Relaxed surfaces of Sc7Al3 (Immm)

Miller indices refer to the conventional cell with roughly a = 4.7 Å, b = 6.1 Å, c = 14.4 Å. A slab's termination, or an adsorbate's site, needn't be the most stable one. Unless it was free, the lattice is the bulk crystal's, which may come from another functional.

A (100) slab (15 Al and 35 Sc atoms), relaxed in PBEsol:
50
Lattice="6.1315 0 0 0 14.5633 0 0 0 24.2668" pbc="T T F"
Sc 3.066 2.838 7.277
Sc 3.066 11.725 7.277
Sc 0 0 7.412
Al 0 3.003 7.454
Al 0 11.56 7.454
Sc 1.523 5.604 7.553
Sc 4.609 5.604 7.553
Sc 1.523 8.959 7.553
Sc 4.609 8.959 7.553
Al 3.066 0 7.81
Sc 1.531 1.642 9.72
Sc 4.6 1.642 9.72
Al 3.066 4.342 9.743
Al 0 7.282 9.732
Al 3.066 10.222 9.743
Sc 1.531 12.921 9.72
Sc 4.6 12.921 9.72
Sc 3.066 7.282 9.758
Sc 0 4.405 9.858
Sc 0 10.159 9.858
Sc 0 0 12.133
Al 3.066 0 12.133
Al 0 2.852 12.133
Sc 3.066 2.898 12.133
Sc 1.557 5.665 12.133
Sc 4.574 5.665 12.133
Sc 1.557 8.898 12.133
Sc 4.574 8.898 12.133
Al 0 11.712 12.133
Sc 3.066 11.665 12.133
Sc 0 4.405 14.409
Sc 0 10.159 14.409
Sc 1.531 1.642 14.546
Sc 4.6 1.642 14.546
Al 3.066 4.342 14.524
Al 0 7.282 14.535
Sc 3.066 7.282 14.509
Al 3.066 10.222 14.524
Sc 1.531 12.921 14.546
Sc 4.6 12.921 14.546
Al 3.066 0 16.457
Sc 1.523 5.604 16.714
Sc 4.609 5.604 16.714
Sc 1.523 8.959 16.714
Sc 4.609 8.959 16.714
Al 0 3.003 16.813
Al 0 11.56 16.813
Sc 0 0 16.855
Sc 3.066 2.838 16.989
Sc 3.066 11.725 16.989

A (012) slab (15 Al and 35 Sc atoms), relaxed in PBEsol:
50
Lattice="4.6834 0 0 0 19.0387 0 0 0 25.2567" pbc="T T F"
Sc 2.342 7.376 7.223
Al 0 16.954 7.617
Sc 2.342 18.895 7.808
Sc 0 9.18 7.891
Sc 2.342 4.038 7.983
Sc 2.342 11.452 7.967
Al 0 2.006 8.242
Al 0 6.121 8.246
Sc 0 13.746 8.191
Sc 2.342 15.832 8.504
Al 2.342 9.202 9.677
Sc 0 18.793 9.898
Sc 2.342 6.208 10.055
Sc 0 11.212 10.06
Sc 2.342 1.8 10.186
Al 2.342 13.455 10.212
Sc 0 4.05 10.294
Sc 0 15.716 10.488
Sc 0 8.087 10.737
Al 2.342 17.715 10.868
Sc 2.342 11.13 12.072
Al 0 1.845 12.186
Sc 0 13.161 12.406
Sc 2.342 3.905 12.52
Al 0 5.924 12.628
Sc 2.342 15.443 12.628
Sc 2.342 7.943 12.737
Sc 0 17.726 12.85
Al 0 10.003 13.07
Sc 2.342 0.718 13.185
Al 2.342 13.172 14.389
Sc 0 3.761 14.519
Sc 0 15.17 14.769
Sc 0 7.799 14.963
Al 2.342 17.431 15.045
Sc 2.342 10.048 15.071
Sc 0 0.636 15.197
Sc 2.342 5.641 15.202
Sc 0 12.094 15.359
Al 2.342 2.646 15.58
Sc 2.342 15.055 16.753
Al 0 5.727 17.011
Al 0 9.842 17.015
Sc 0 17.141 17.066
Sc 2.342 0.396 17.29
Sc 2.342 7.81 17.273
Sc 0 2.668 17.366
Sc 2.342 11.992 17.449
Al 0 13.933 17.64
Sc 2.342 4.472 18.033

A (013) slab (18 Al and 42 Sc atoms), relaxed in PBEsol:
60
Lattice="4.6834 0 0 0 23.4616 0 0 0 26.318" pbc="T T F"
Sc 0 0.012 7.581
Sc 2.342 7.427 7.665
Sc 0 19.405 7.682
Sc 0 9.366 7.865
Sc 2.342 21.278 7.973
Al 0 6.49 8.865
Al 2.342 18.351 8.925
Sc 2.342 4.392 8.959
Sc 0 16.246 9.051
Al 0 2.389 9.488
Al 2.342 9.925 9.486
Sc 2.342 0.376 9.558
Sc 0 12.026 9.555
Al 2.342 14.246 9.666
Al 0 21.637 9.687
Sc 2.342 6.977 10.653
Sc 0 18.783 10.689
Sc 0 9.094 10.84
Sc 2.342 20.819 10.987
Sc 0 4.782 11.192
Sc 2.342 16.647 11.292
Sc 0 0.458 11.601
Sc 2.342 2.594 11.586
Sc 2.342 12.217 11.627
Sc 0 14.354 11.552
Al 0 11.389 12.833
Sc 2.342 9.242 12.855
Al 2.342 23.157 12.867
Sc 0 21 12.965
Al 0 7.182 13.065
Al 2.342 18.97 13.253
Sc 2.342 5.153 13.353
Al 0 2.996 13.451
Al 2.342 14.764 13.485
Sc 0 16.911 13.463
Sc 0 0.097 14.732
Sc 2.342 2.233 14.717
Sc 0 13.936 14.691
Sc 2.342 11.798 14.766
Sc 0 9.506 15.026
Sc 2.342 21.371 15.126
Sc 0 5.334 15.331
Sc 2.342 17.058 15.478
Sc 2.342 7.37 15.629
Sc 0 19.175 15.665
Al 2.342 4.516 16.631
Al 0 11.907 16.652
Al 2.342 0.302 16.83
Sc 0 2.315 16.76
Sc 2.342 14.127 16.763
Al 0 16.228 16.832
Sc 2.342 9.906 17.267
Al 0 7.801 17.393
Sc 0 21.761 17.359
Al 2.342 19.663 17.453
Sc 0 4.875 18.345
Sc 2.342 16.787 18.453
Sc 2.342 6.748 18.636
Sc 2.342 2.679 18.737
Sc 0 18.725 18.653

A (105) slab (15 Al and 35 Sc atoms), relaxed in PBEsol:
50
Lattice="6.1315 0 0 -3.0658 13.7881 0 0 0 25.0854" pbc="T T F"
Sc 0 0.328 7.411
Sc 0 11.459 7.432
Sc 1.526 3.026 7.602
Sc 4.605 3.026 7.602
Sc 3.066 5.832 7.62
Al 3.066 11.27 7.612
Al 3.066 0.509 7.655
Al 0 5.753 7.811
Sc -1.557 8.671 7.816
Sc 1.557 8.671 7.816
Sc -1.527 12.842 9.808
Sc 1.527 12.842 9.808
Al 0 1.809 9.989
Al 0 10.218 10.013
Sc 3.066 1.894 10.149
Sc 0 7.432 10.11
Al 3.066 7.371 10.056
Sc 3.066 10.141 10.114
Sc 1.548 4.756 10.222
Sc 4.584 4.756 10.222
Sc -1.531 8.868 12.398
Sc 1.531 8.868 12.398
Sc 0 3.339 12.486
Al 3.066 3.42 12.544
Al 0 6.128 12.542
Sc 0 11.668 12.543
Al 3.066 11.668 12.543
Sc 3.066 6.209 12.6
Sc 1.535 0.68 12.688
Sc 4.597 0.68 12.688
Sc 1.518 4.792 14.864
Sc 4.614 4.792 14.864
Sc 0 7.654 14.936
Sc 3.066 2.116 14.975
Al 0 2.177 15.029
Sc 3.066 13.195 14.972
Al 3.066 7.739 15.097
Al 0 13.118 15.072
Sc -1.527 10.494 15.278
Sc 1.527 10.494 15.278
Sc 1.509 0.877 17.269
Sc 4.623 0.877 17.269
Al 3.066 3.795 17.274
Al 0 9.039 17.43
Sc 0 3.716 17.466
Sc 1.54 6.522 17.483
Sc 4.592 6.522 17.483
Al 3.066 12.066 17.473
Sc 3.066 9.22 17.674
Sc 0 11.877 17.654

A (101) slab (9 Al and 21 Sc atoms), relaxed in PBEsol:
30
Lattice="6.1315 0 0 -3.0658 7.6489 0 0 0 27.2787" pbc="T T F"
Sc 1.519 0.792 7.664
Sc 4.613 0.792 7.664
Sc 0 3.526 8.11
Al 3.066 3.279 8.203
Sc 3.066 6.139 9.134
Al 0 6.217 9.315
Al 0 1.351 10.046
Sc 3.066 1.297 10.143
Sc -1.524 3.934 10.822
Sc 1.524 3.934 10.822
Sc -1.551 7.03 11.902
Sc 1.551 7.03 11.902
Sc 0 2.028 12.751
Al 3.066 2.047 12.786
Al 0 4.781 13.639
Sc 3.066 4.781 13.639
Sc 0 7.535 14.527
Al 3.066 7.516 14.493
Sc 1.551 2.532 15.377
Sc 4.58 2.532 15.377
Sc -1.524 5.628 16.457
Sc 1.524 5.628 16.457
Sc 0 0.616 17.136
Al 3.066 0.563 17.233
Al 0 3.345 17.964
Sc 3.066 3.423 18.144
Al 3.066 6.283 19.076
Sc 0 6.036 19.168
Sc 1.547 1.122 19.615
Sc 4.584 1.122 19.615

A (121) slab (15 Al and 35 Sc atoms), relaxed in PBEsol:
50
Lattice="8.2404 0 0 -3.2975 10.0449 0 0 0 26.0109" pbc="T T F"
Sc -0.28 6.131 7.486
Al 5.737 1.238 7.567
Sc -0.072 3.141 7.732
Sc 2.289 8.312 7.716
Sc 4.94 10.021 7.985
Al 2.423 5.176 8.103
Sc 2.861 1.742 8.182
Sc 5.09 3.857 8.282
Sc 5.093 6.988 8.318
Al -0.676 8.738 8.483
Al -1.206 4.923 9.98
Sc 1.277 9.995 10.042
Sc 6.924 1.947 10.224
Sc 1.12 6.941 10.161
Sc 1.361 3.711 10.458
Al 3.82 8.702 10.461
Sc 1.581 0.462 10.679
Sc 4.026 5.48 10.735
Al 3.916 2.487 10.913
Sc -1.864 7.426 11.022
Sc 5.856 3.654 12.54
Al 0.119 8.674 12.506
Sc 5.762 0.581 12.741
Sc -0.008 5.589 12.735
Al 0.19 2.402 13.005
Sc 2.662 7.425 13.005
Sc 2.859 4.223 13.27
Sc -2.909 9.26 13.276
Sc 2.765 1.15 13.471
Al 5.205 6.175 13.505
Sc -1.052 7.423 14.989
Al 4.705 2.317 15.097
Sc -1.2 4.343 15.332
Sc 1.297 9.369 15.276
Al 1.503 6.147 15.55
Sc 7.26 1.094 15.552
Sc 1.697 2.857 15.787
Sc 4.203 7.909 15.85
Sc 4.046 4.854 15.969
Al -1.711 9.926 16.031
Al 5.999 6.111 17.528
Sc 3.532 0.947 17.729
Sc 0.231 7.861 17.693
Sc 5.76 3.062 17.829
Al 2.9 9.674 17.908
Sc 0.384 4.828 18.025
Sc 0.453 1.663 18.279
Sc 3.035 6.538 18.295
Al 2.884 3.566 18.444
Sc -2.637 8.718 18.524
